Relaxed crystal structures

Fe6AlGe (P4/mmm), relaxed in r2SCAN:
{"group": "P4/mmm", "cell": {"a": 4.019, "c": 5.675}, "sites": [["Al", "1a", 0, 0, 0], ["Ge", "1d", 0.5, 0.5, 0.5], ["Fe", "1b", 0, 0, 0.5], ["Fe", "1c", 0.5, 0.5, 0], ["Fe", "4i", 0, 0.5, 0.2528]]}

Fe3Co4Ge (P4/nmm), relaxed in r2SCAN:
{"group": "P4/nmm", "origin": 1, "cell": {"a": 4.023, "c": 11.391}, "sites": [["Co", "2a", 0, 0, 0], ["Co", "4f", 0, 0, 0.2522], ["Co", "2b", 0, 0, 0.5], ["Ge", "2c", 0, 0.5, 0.1245], ["Fe", "2c", 0, 0.5, 0.874], ["Fe", "2c", 0, 0.5, 0.3748], ["Fe", "2c", 0, 0.5, 0.6234]]}
